Relaxed structures from a DFT study of Mo at the coincidence interface of Ru(0001) with Ti-terminated TiN(111)

They can include metastable forms and reference structures, such as a clean host or a free molecule. Learned potentials proposed many of the starting structures, and made any amorphous part.

A periodic cell (MoN39Ru95Ti52), relaxed in r2SCAN with the first 42 atoms held:
187
Lattice="10.8172 0 0 -5.4086 9.368 0 5.4086 -3.1227 22.3658" pbc="T T T"
N 11.245 -1.65 18.346
N 12.058 1.209 18.323
N 4.123 1.935 18.346
N 9.988 3.342 18.346
N 8.332 -2.351 18.398
N 14.12 -0.964 18.357
N 6.186 -0.238 18.398
N 9.146 0.509 18.357
N 7.038 2.648 18.37
N 2.091 4.081 18.357
N 4.997 4.837 18.37
N 7.913 5.509 18.37
N 0.021 6.216 18.398
Ti 4.906 -1.505 19.528
Ti 7.875 -0.608 19.528
Ti 10.822 0.037 19.503
Ti 2.873 0.724 19.503
Ti 5.772 1.468 19.542
Ti 11.661 2.865 19.503
Ti 6.649 4.332 19.535
Ti 9.567 5.004 19.542
Ti 1.758 5.74 19.528
Ti 4.608 6.523 19.542
Ti 12.869 -2.195 19.551
Ti 8.705 2.208 19.551
Ti 3.782 3.613 19.551
Ru 5.323 3.512 21.736
Ru 8.022 3.593 21.736
Ru 6.603 5.89 21.736
Ru 10.685 -1.152 21.754
Ru 13.416 -1.059 21.762
Ru 3.972 1.2 21.754
Ru 6.758 1.179 21.762
Ru 9.415 1.167 21.762
Ru 12.058 1.209 21.77
Ru 2.526 3.518 21.762
Ru 10.7 3.578 21.754
Ru 3.865 5.813 21.762
Ru 9.325 6.002 21.762
Ru 8.022 -1.197 21.864
Ru 5.342 -1.083 21.864
Ru 1.175 5.907 21.864
Ru 5.276 0.406 1.53
Ru 7.974 0.436 1.529
Ru 3.95 2.763 1.549
Ru 6.637 2.768 1.523
Ru -0.084 5.108 1.53
Ru 2.61 5.133 1.529
Ru 5.298 5.124 1.523
Ru 8.007 5.105 1.524
Ru -1.459 7.428 1.53
Ru 1.238 7.455 1.504
Ru 3.933 7.483 1.531
Ru 2.587 0.401 1.585
Ru 10.682 0.446 1.585
Ru 1.264 2.782 1.585
Ru 9.356 2.783 1.55
Ru 6.636 7.454 1.55
Ru 6.64 -0.359 3.645
Ru 5.297 1.981 3.639
Ru 7.996 1.995 3.635
Ru -1.461 4.34 3.64
Ru 3.946 4.332 3.636
Ru -2.822 6.671 3.637
Ru -0.106 6.674 3.645
Ru 2.586 6.683 3.644
Ru 5.284 6.677 3.64
Ru 1.227 -0.36 3.673
Ru 3.95 -0.372 3.653
Ru 9.328 -0.349 3.652
Ru -0.119 2.003 3.672
Ru 2.602 1.986 3.671
Ru 1.25 4.35 3.653
Ru 6.645 4.332 3.657
Ru 2.589 0.418 5.794
Ru 5.296 0.428 5.82
Ru 7.988 0.44 5.818
Ru 10.686 0.434 5.794
Ru 1.244 2.781 5.792
Ru 3.964 2.772 5.813
Ru 6.648 2.772 5.817
Ru 9.335 2.795 5.813
Ru -0.119 5.121 5.818
Ru 2.598 5.116 5.816
Ru 5.288 5.111 5.817
Ru 7.993 5.12 5.817
Ru -1.475 7.446 5.817
Ru 6.63 7.435 5.813
Ru 1.235 7.457 5.823
Ru 3.933 7.453 5.82
Ru 3.933 -0.362 7.915
Ru 12.023 -0.363 7.882
Ru 6.652 -0.344 7.944
Ru 9.337 -0.343 7.916
Ru 2.608 1.975 7.88
Ru 5.305 1.981 7.934
Ru 8.023 2.004 7.933
Ru 10.7 2.021 7.881
Ru 1.245 4.338 7.912
Ru 3.933 4.302 7.931
Ru 9.349 4.354 7.933
Ru -0.131 6.683 7.943
Ru 2.585 6.663 7.943
Ru 5.271 6.667 7.935
Ru 7.968 6.696 7.934
Mo 6.643 4.334 8.004
Ru 2.537 0.385 9.966
Ru 10.674 0.495 9.967
Ru 1.293 2.762 9.961
Ru 5.281 0.356 10.072
Ru 8.012 0.445 10.081
Ru 3.965 2.667 10.074
Ru 6.676 2.756 10.114
Ru 9.422 2.855 10.076
Ru -0.051 5.149 10.071
Ru 2.584 5.088 10.081
Ru 5.255 5.09 10.112
Ru 7.991 5.157 10.113
Ru -1.496 7.471 10.083
Ru 1.232 7.458 10.06
Ru 3.872 7.499 10.074
Ru 6.533 7.483 10.076
Ti 5.018 -1.431 12.33
Ti 7.89 -0.743 12.331
Ti 10.835 -0.097 12.305
Ti 2.989 0.795 12.304
Ti 5.844 1.488 12.287
Ti 8.697 2.139 12.3
Ti 0.73 2.922 12.305
Ti 3.735 3.657 12.301
Ti 6.653 4.332 12.284
Ti 9.518 5.051 12.289
Ti 1.641 5.796 12.33
Ti 4.596 6.454 12.288
Ti 7.527 7.198 12.3
N 12.523 -0.468 13.437
N 10.38 1.645 13.436
N 2.463 2.444 13.436
N 9.565 -1.215 13.478
N 4.591 0.258 13.479
N 7.465 0.944 13.492
N 5.388 3.153 13.468
N 8.303 3.824 13.468
N 0.391 4.581 13.478
N 3.312 5.32 13.491
N 6.263 6.013 13.468
N -1.64 6.727 13.492
N 1.243 7.454 13.512
Ti 12.061 1.208 14.633
Ti 11.238 -1.673 14.674
Ti 3.329 -0.954 14.667
Ti 6.226 -0.236 14.682
Ti 9.145 0.483 14.667
Ti 4.149 1.937 14.673
Ti 7.051 2.641 14.677
Ti 9.974 3.36 14.673
Ti 2.071 4.095 14.666
Ti 4.987 4.829 14.678
Ti 7.914 5.523 14.677
Ti 0.002 6.244 14.682
Ti 2.91 6.983 14.683
N 12.902 -2.159 15.912
N 4.987 -1.438 15.937
N 7.895 -0.712 15.937
N 10.815 0.006 15.9
N 2.905 0.732 15.899
N 5.808 1.452 15.924
N 8.721 2.162 15.912
N 11.64 2.887 15.899
N 3.736 3.622 15.912
N 6.651 4.331 15.918
N 9.565 5.04 15.924
N 1.661 5.774 15.937
N 4.58 6.5 15.924
Ti 6.65 -1.914 17.199
Ti 9.564 -1.189 17.168
Ti 12.486 -0.469 17.152
Ti 4.564 0.247 17.169
Ti 7.471 0.97 17.164
Ti 10.392 1.677 17.152
Ti 2.481 2.418 17.153
Ti 5.386 3.139 17.158
Ti 8.315 3.832 17.157
Ti 0.412 4.568 17.169
Ti 3.329 5.301 17.164
Ti 6.25 6.022 17.158
Ti 9.151 6.722 17.164

A periodic cell (MoN39Ru95Ti52), relaxed in r2SCAN with the first 42 atoms held:
187
Lattice="10.8172 0 0 -5.4086 9.368 0 5.4086 -3.1227 22.3658" pbc="T T T"
N 11.245 -1.65 18.346
N 12.058 1.209 18.323
N 4.123 1.935 18.346
N 9.988 3.342 18.346
N 8.332 -2.351 18.398
N 14.12 -0.964 18.357
N 6.186 -0.238 18.398
N 9.146 0.509 18.357
N 7.038 2.648 18.37
N 2.091 4.081 18.357
N 4.997 4.837 18.37
N 7.913 5.509 18.37
N 0.021 6.216 18.398
Ti 4.906 -1.505 19.528
Ti 7.875 -0.608 19.528
Ti 10.822 0.037 19.503
Ti 2.873 0.724 19.503
Ti 5.772 1.468 19.542
Ti 11.661 2.865 19.503
Ti 6.649 4.332 19.535
Ti 9.567 5.004 19.542
Ti 1.758 5.74 19.528
Ti 4.608 6.523 19.542
Ti 12.869 -2.195 19.551
Ti 8.705 2.208 19.551
Ti 3.782 3.613 19.551
Ru 5.323 3.512 21.736
Ru 8.022 3.593 21.736
Ru 6.603 5.89 21.736
Ru 10.685 -1.152 21.754
Ru 13.416 -1.059 21.762
Ru 3.972 1.2 21.754
Ru 6.758 1.179 21.762
Ru 9.415 1.167 21.762
Ru 12.058 1.209 21.77
Ru 2.526 3.518 21.762
Ru 10.7 3.578 21.754
Ru 3.865 5.813 21.762
Ru 9.325 6.002 21.762
Ru 8.022 -1.197 21.864
Ru 5.342 -1.083 21.864
Ru 1.175 5.907 21.864
Ru 5.275 0.407 1.532
Ru 7.972 0.438 1.529
Ru 3.949 2.763 1.548
Ru 6.636 2.765 1.52
Ru -0.086 5.107 1.533
Ru 2.61 5.132 1.532
Ru 5.296 5.127 1.523
Ru 8.007 5.106 1.522
Ru -1.459 7.428 1.53
Ru 1.236 7.456 1.502
Ru 3.934 7.482 1.535
Ru 2.587 0.402 1.583
Ru 10.681 0.446 1.585
Ru 1.263 2.783 1.586
Ru 9.355 2.783 1.55
Ru 6.633 7.454 1.552
Ru 6.637 -0.357 3.645
Ru 9.329 -0.345 3.647
Ru 5.297 1.979 3.644
Ru 7.989 1.993 3.643
Ru -1.464 4.342 3.647
Ru 3.943 4.337 3.639
Ru 6.648 4.333 3.637
Ru -2.821 6.663 3.637
Ru -0.109 6.673 3.646
Ru 2.583 6.679 3.638
Ru 1.221 -0.357 3.665
Ru 3.948 -0.371 3.652
Ru -0.121 2.003 3.673
Ru 2.6 1.987 3.671
Ru 1.248 4.35 3.655
Ru 5.28 6.673 3.659
Ru 2.585 0.417 5.79
Ru 5.293 0.427 5.821
Ru 7.985 0.441 5.818
Ru 10.682 0.43 5.796
Ru 1.24 2.781 5.793
Ru 3.957 2.77 5.812
Ru 6.645 2.779 5.818
Ru 9.335 2.792 5.811
Ru -0.122 5.122 5.82
Ru 2.598 5.117 5.819
Ru 5.289 5.104 5.823
Ru 7.981 5.12 5.821
Ru -1.48 7.446 5.817
Ru 6.633 7.444 5.81
Ru 1.232 7.456 5.821
Ru 3.924 7.457 5.819
Ru 3.925 -0.362 7.915
Ru 6.645 -0.347 7.942
Ru 9.336 -0.331 7.923
Ru 12.019 -0.348 7.884
Ru 2.603 1.972 7.878
Ru 5.31 1.985 7.933
Ru 8.008 2.013 7.931
Ru 10.695 2.017 7.882
Ru 1.241 4.336 7.914
Ru 3.928 4.299 7.933
Ru 9.333 4.361 7.934
Ru -0.133 6.685 7.942
Ru 2.568 6.657 7.945
Ru 7.969 6.677 7.936
Ru 6.647 4.326 7.963
Mo 5.266 6.653 7.967
Ru 2.532 0.385 9.97
Ru 10.665 0.496 9.983
Ru 1.291 2.761 9.961
Ru 5.272 0.358 10.067
Ru 7.996 0.454 10.072
Ru 3.958 2.657 10.07
Ru 6.68 2.771 10.1
Ru 9.422 2.855 10.07
Ru 5.266 5.049 10.112
Ru -0.057 5.149 10.068
Ru 2.587 5.088 10.081
Ru 7.955 5.154 10.1
Ru -1.505 7.467 10.082
Ru 1.218 7.461 10.063
Ru 3.852 7.514 10.096
Ru 6.52 7.484 10.092
Ti 5.022 -1.432 12.331
Ti 7.895 -0.746 12.331
Ti 10.841 -0.097 12.316
Ti 2.994 0.795 12.306
Ti 5.846 1.489 12.284
Ti 8.697 2.138 12.291
Ti 0.73 2.921 12.304
Ti 3.74 3.659 12.296
Ti 6.658 4.33 12.308
Ti 9.524 5.048 12.284
Ti 1.645 5.798 12.33
Ti 4.612 6.454 12.275
Ti 7.535 7.198 12.293
N 12.528 -0.469 13.439
N 10.381 1.645 13.438
N 2.466 2.445 13.435
N 9.569 -1.216 13.48
N 4.595 0.256 13.479
N 7.469 0.942 13.489
N 5.391 3.151 13.467
N 8.307 3.824 13.467
N 0.395 4.581 13.476
N 3.318 5.32 13.488
N 6.27 6.013 13.47
N -1.639 6.726 13.491
N 1.248 7.454 13.512
Ti 12.064 1.207 14.634
Ti 11.243 -1.677 14.675
Ti 3.331 -0.954 14.666
Ti 6.228 -0.238 14.682
Ti 9.148 0.484 14.669
Ti 4.153 1.939 14.671
Ti 7.053 2.638 14.678
Ti 9.974 3.359 14.671
Ti 2.072 4.093 14.666
Ti 4.988 4.828 14.68
Ti 7.922 5.521 14.68
Ti 0.007 6.243 14.682
Ti 2.914 6.984 14.682
N 12.905 -2.159 15.913
N 4.989 -1.438 15.936
N 7.897 -0.712 15.936
N 10.817 0.006 15.9
N 2.908 0.732 15.899
N 5.809 1.452 15.924
N 8.723 2.162 15.912
N 11.642 2.887 15.898
N 3.737 3.622 15.911
N 6.652 4.331 15.918
N 9.568 5.04 15.924
N 1.663 5.774 15.935
N 4.582 6.5 15.924
Ti 6.65 -1.914 17.2
Ti 9.565 -1.189 17.168
Ti 12.486 -0.47 17.152
Ti 4.565 0.247 17.168
Ti 7.472 0.969 17.163
Ti 10.393 1.678 17.152
Ti 2.483 2.419 17.153
Ti 5.386 3.139 17.159
Ti 8.316 3.831 17.158
Ti 0.412 4.568 17.169
Ti 3.329 5.301 17.163
Ti 6.251 6.023 17.158
Ti 9.152 6.722 17.164

A periodic cell (MoN39Ru95Ti52), relaxed in r2SCAN with the first 42 atoms held:
187
Lattice="10.8172 0 0 -5.4086 9.368 0 5.4086 -3.1227 22.3658" pbc="T T T"
N 11.245 -1.65 18.346
N 12.058 1.209 18.323
N 4.123 1.935 18.346
N 9.988 3.342 18.346
N 8.332 -2.351 18.398
N 14.12 -0.964 18.357
N 6.186 -0.238 18.398
N 9.146 0.509 18.357
N 7.038 2.648 18.37
N 2.091 4.081 18.357
N 4.997 4.837 18.37
N 7.913 5.509 18.37
N 0.021 6.216 18.398
Ti 4.906 -1.505 19.528
Ti 7.875 -0.608 19.528
Ti 10.822 0.037 19.503
Ti 2.873 0.724 19.503
Ti 5.772 1.468 19.542
Ti 11.661 2.865 19.503
Ti 6.649 4.332 19.535
Ti 9.567 5.004 19.542
Ti 1.758 5.74 19.528
Ti 4.608 6.523 19.542
Ti 12.869 -2.195 19.551
Ti 8.705 2.208 19.551
Ti 3.782 3.613 19.551
Ru 5.323 3.512 21.736
Ru 8.022 3.593 21.736
Ru 6.603 5.89 21.736
Ru 10.685 -1.152 21.754
Ru 13.416 -1.059 21.762
Ru 3.972 1.2 21.754
Ru 6.758 1.179 21.762
Ru 9.415 1.167 21.762
Ru 12.058 1.209 21.77
Ru 2.526 3.518 21.762
Ru 10.7 3.578 21.754
Ru 3.865 5.813 21.762
Ru 9.325 6.002 21.762
Ru 8.022 -1.197 21.864
Ru 5.342 -1.083 21.864
Ru 1.175 5.907 21.864
Ru 5.279 0.409 1.532
Ru 7.975 0.441 1.533
Ru 3.95 2.764 1.548
Ru 6.639 2.768 1.523
Ru -0.082 5.11 1.53
Ru 2.612 5.134 1.53
Ru 5.298 5.127 1.52
Ru 8.01 5.107 1.522
Ru -1.458 7.43 1.532
Ru 1.239 7.455 1.501
Ru 3.935 7.484 1.53
Ru 2.589 0.402 1.585
Ru 10.684 0.448 1.585
Ru 1.267 2.784 1.583
Ru 9.355 2.783 1.552
Ru 6.637 7.455 1.551
Ru 6.639 -0.354 3.637
Ru 9.336 -0.345 3.645
Ru 5.302 1.978 3.639
Ru 3.95 4.34 3.643
Ru 6.652 4.338 3.637
Ru -1.462 4.35 3.639
Ru -2.817 6.671 3.645
Ru -0.104 6.676 3.646
Ru 2.59 6.684 3.644
Ru 5.285 6.678 3.646
Ru 1.231 -0.357 3.674
Ru 3.953 -0.368 3.654
Ru -0.114 2.002 3.665
Ru 2.604 1.989 3.671
Ru 7.994 1.996 3.656
Ru 1.254 4.354 3.653
Ru 2.595 0.423 5.794
Ru 5.306 0.434 5.823
Ru 7.994 0.437 5.817
Ru 10.688 0.441 5.796
Ru 1.248 2.786 5.79
Ru 3.965 2.774 5.81
Ru 6.648 2.787 5.819
Ru 9.348 2.801 5.812
Ru -0.114 5.126 5.819
Ru 2.603 5.12 5.817
Ru 5.299 5.112 5.817
Ru 7.993 5.117 5.819
Ru 6.635 7.444 5.812
Ru -1.47 7.451 5.819
Ru 1.24 7.462 5.82
Ru 3.938 7.459 5.818
Ru 3.943 -0.355 7.915
Ru 12.031 -0.354 7.882
Ru 6.651 -0.344 7.945
Ru 9.36 -0.344 7.922
Ru 2.615 1.984 7.878
Ru 5.31 1.984 7.935
Ru 10.718 2.018 7.884
Ru 1.249 4.343 7.913
Ru 3.955 4.314 7.931
Ru 9.346 4.379 7.938
Ru -0.12 6.689 7.941
Ru 2.592 6.672 7.941
Ru 5.277 6.662 7.934
Ru 7.972 6.686 7.935
Mo 8.021 2.012 7.962
Ru 6.648 4.353 7.96
Ru 2.548 0.394 9.963
Ru 10.688 0.512 9.98
Ru 1.313 2.775 9.965
Ru 5.296 0.369 10.077
Ru 8.021 0.459 10.102
Ru 3.972 2.672 10.073
Ru 6.692 2.789 10.103
Ru 9.464 2.879 10.091
Ru 2.6 5.099 10.072
Ru 5.273 5.083 10.097
Ru -0.038 5.163 10.073
Ru 7.974 5.154 10.098
Ru -1.491 7.476 10.076
Ru 1.245 7.463 10.063
Ru 3.885 7.499 10.072
Ru 6.54 7.496 10.068
Ti 5.016 -1.437 12.329
Ti 7.884 -0.75 12.327
Ti 10.824 -0.102 12.309
Ti 2.984 0.791 12.305
Ti 5.838 1.479 12.297
Ti 8.682 2.132 12.284
Ti 0.722 2.912 12.309
Ti 3.732 3.657 12.293
Ti 6.648 4.329 12.303
Ti 9.518 5.047 12.288
Ti 1.634 5.792 12.332
Ti 4.593 6.452 12.285
Ti 7.525 7.192 12.291
N 12.518 -0.472 13.434
N 10.371 1.64 13.438
N 2.459 2.44 13.435
N 9.557 -1.22 13.481
N 4.587 0.253 13.479
N 7.46 0.942 13.496
N 5.385 3.15 13.466
N 8.299 3.822 13.467
N 0.389 4.574 13.478
N 3.308 5.316 13.49
N 6.26 6.011 13.465
N -1.643 6.724 13.489
N 1.242 7.451 13.513
Ti 12.057 1.203 14.636
Ti 11.236 -1.679 14.672
Ti 3.327 -0.956 14.665
Ti 6.221 -0.242 14.684
Ti 9.141 0.479 14.668
Ti 4.146 1.938 14.671
Ti 7.046 2.638 14.681
Ti 9.968 3.356 14.67
Ti 2.067 4.09 14.665
Ti 4.983 4.826 14.678
Ti 7.911 5.523 14.679
Ti -0.001 6.238 14.683
Ti 2.906 6.979 14.683
N 12.9 -2.16 15.912
N 4.984 -1.441 15.937
N 7.892 -0.714 15.938
N 10.813 0.004 15.899
N 2.904 0.73 15.899
N 5.805 1.45 15.924
N 8.719 2.159 15.912
N 11.638 2.885 15.898
N 3.733 3.62 15.912
N 6.649 4.33 15.918
N 9.563 5.038 15.923
N 1.659 5.772 15.937
N 4.578 6.499 15.924
Ti 6.649 -1.915 17.199
Ti 9.563 -1.19 17.169
Ti 12.484 -0.471 17.152
Ti 4.563 0.246 17.17
Ti 7.47 0.969 17.164
Ti 10.391 1.677 17.152
Ti 2.481 2.417 17.153
Ti 5.385 3.138 17.159
Ti 8.315 3.831 17.158
Ti 0.412 4.567 17.169
Ti 3.328 5.301 17.163
Ti 6.249 6.021 17.158
Ti 9.15 6.722 17.164

A periodic cell (MoN39Ru95Ti52), relaxed in r2SCAN with the first 42 atoms held:
187
Lattice="10.8172 0 0 -5.4086 9.368 0 5.4086 -3.1227 22.3658" pbc="T T T"
N 11.245 -1.65 18.346
N 12.058 1.209 18.323
N 4.123 1.935 18.346
N 9.988 3.342 18.346
N 8.332 -2.351 18.398
N 14.12 -0.964 18.357
N 6.186 -0.238 18.398
N 9.146 0.509 18.357
N 7.038 2.648 18.37
N 2.091 4.081 18.357
N 4.997 4.837 18.37
N 7.913 5.509 18.37
N 0.021 6.216 18.398
Ti 4.906 -1.505 19.528
Ti 7.875 -0.608 19.528
Ti 10.822 0.037 19.503
Ti 2.873 0.724 19.503
Ti 5.772 1.468 19.542
Ti 11.661 2.865 19.503
Ti 6.649 4.332 19.535
Ti 9.567 5.004 19.542
Ti 1.758 5.74 19.528
Ti 4.608 6.523 19.542
Ti 12.869 -2.195 19.551
Ti 8.705 2.208 19.551
Ti 3.782 3.613 19.551
Ru 5.323 3.512 21.736
Ru 8.022 3.593 21.736
Ru 6.603 5.89 21.736
Ru 10.685 -1.152 21.754
Ru 13.416 -1.059 21.762
Ru 3.972 1.2 21.754
Ru 6.758 1.179 21.762
Ru 9.415 1.167 21.762
Ru 12.058 1.209 21.77
Ru 2.526 3.518 21.762
Ru 10.7 3.578 21.754
Ru 3.865 5.813 21.762
Ru 9.325 6.002 21.762
Ru 8.022 -1.197 21.864
Ru 5.342 -1.083 21.864
Ru 1.175 5.907 21.864
Ru 5.276 0.409 1.533
Ru 7.974 0.44 1.529
Ru 3.95 2.765 1.55
Ru 6.636 2.768 1.522
Ru 9.355 2.784 1.549
Ru -0.084 5.11 1.534
Ru 2.61 5.135 1.532
Ru 5.296 5.127 1.522
Ru 8.008 5.108 1.522
Ru -1.459 7.429 1.533
Ru 1.236 7.457 1.506
Ru 3.934 7.485 1.53
Ru 6.634 7.456 1.549
Ru 2.586 0.403 1.583
Ru 10.681 0.448 1.584
Ru 1.265 2.783 1.583
Ru 3.951 -0.365 3.647
Ru 6.638 -0.351 3.639
Ru 5.299 1.984 3.646
Ru 7.99 1.997 3.643
Ru -1.467 4.348 3.641
Ru 3.947 4.339 3.644
Ru 6.645 4.335 3.643
Ru 1.254 4.354 3.648
Ru -2.823 6.667 3.639
Ru 2.587 6.681 3.639
Ru 5.281 6.678 3.646
Ru 1.226 -0.356 3.671
Ru 9.329 -0.344 3.651
Ru -0.12 2.005 3.67
Ru 2.601 1.99 3.672
Ru -0.109 6.677 3.658
Ru 2.588 0.424 5.793
Ru 5.296 0.428 5.822
Ru 7.986 0.446 5.819
Ru 10.685 0.439 5.793
Ru 1.242 2.788 5.789
Ru 3.959 2.774 5.812
Ru 6.647 2.785 5.819
Ru 9.338 2.797 5.809
Ru -0.119 5.123 5.818
Ru 2.595 5.122 5.818
Ru 5.293 5.113 5.82
Ru 7.989 5.122 5.819
Ru 6.629 7.444 5.811
Ru -1.481 7.456 5.818
Ru 1.24 7.464 5.814
Ru 3.931 7.458 5.82
Ru 12.023 -0.355 7.879
Ru 3.928 -0.339 7.918
Ru 6.647 -0.329 7.948
Ru 9.337 -0.336 7.914
Ru 2.602 1.985 7.878
Ru 5.313 1.99 7.934
Ru 8.012 2.02 7.933
Ru 10.698 2.027 7.878
Ru 1.253 4.34 7.914
Ru 3.945 4.314 7.932
Ru 9.329 4.359 7.933
Ru 2.592 6.664 7.945
Ru 5.268 6.664 7.934
Ru 7.955 6.682 7.937
Ru 6.642 4.341 7.962
Mo -0.134 6.695 7.977
Ru 2.522 0.399 9.969
Ru 10.672 0.505 9.968
Ru 1.291 2.771 9.962
Ru 5.274 0.357 10.077
Ru 8.011 0.458 10.076
Ru 3.961 2.67 10.068
Ru 6.684 2.783 10.096
Ru 9.428 2.86 10.073
Ru -0.047 5.143 10.089
Ru 2.584 5.1 10.085
Ru 5.268 5.078 10.095
Ru 7.972 5.159 10.098
Ru -1.539 7.488 10.101
Ru 1.249 7.48 10.085
Ru 3.876 7.512 10.069
Ru 6.53 7.496 10.072
Ti 5.029 -1.444 12.328
Ti 7.892 -0.748 12.333
Ti 10.839 -0.102 12.304
Ti 2.994 0.789 12.305
Ti 5.844 1.484 12.283
Ti 8.695 2.136 12.291
Ti 0.729 2.916 12.306
Ti 3.736 3.656 12.293
Ti 6.65 4.327 12.299
Ti 9.512 5.05 12.293
Ti 1.638 5.788 12.343
Ti 4.598 6.453 12.281
Ti 7.525 7.191 12.3
N 12.525 -0.472 13.438
N 10.379 1.641 13.436
N 2.466 2.44 13.433
N 9.565 -1.218 13.478
N 4.594 0.25 13.478
N 7.467 0.94 13.489
N 5.388 3.149 13.465
N 8.302 3.821 13.467
N 0.39 4.575 13.479
N 3.314 5.316 13.491
N 6.261 6.01 13.466
N -1.641 6.723 13.492
N 1.246 7.449 13.516
Ti 12.062 1.204 14.633
Ti 11.239 -1.677 14.673
Ti 3.331 -0.957 14.667
Ti 6.226 -0.239 14.684
Ti 9.147 0.481 14.666
Ti 4.151 1.937 14.672
Ti 7.051 2.635 14.677
Ti 9.973 3.357 14.672
Ti 2.071 4.089 14.667
Ti 4.986 4.828 14.677
Ti 7.912 5.519 14.68
Ti 0.002 6.239 14.687
Ti 2.911 6.98 14.685
N 12.903 -2.16 15.913
N 4.988 -1.44 15.937
N 7.896 -0.714 15.937
N 10.816 0.004 15.899
N 2.906 0.73 15.898
N 5.808 1.45 15.923
N 8.721 2.159 15.911
N 11.641 2.885 15.899
N 3.737 3.619 15.912
N 6.65 4.328 15.918
N 9.565 5.037 15.925
N 1.662 5.772 15.938
N 4.581 6.498 15.924
Ti 6.65 -1.915 17.2
Ti 9.564 -1.19 17.168
Ti 12.486 -0.47 17.151
Ti 4.564 0.246 17.169
Ti 7.471 0.969 17.163
Ti 10.392 1.677 17.152
Ti 2.482 2.417 17.153
Ti 5.386 3.138 17.158
Ti 8.315 3.831 17.157
Ti 0.413 4.566 17.17
Ti 3.329 5.3 17.163
Ti 6.25 6.022 17.158
Ti 9.151 6.721 17.164
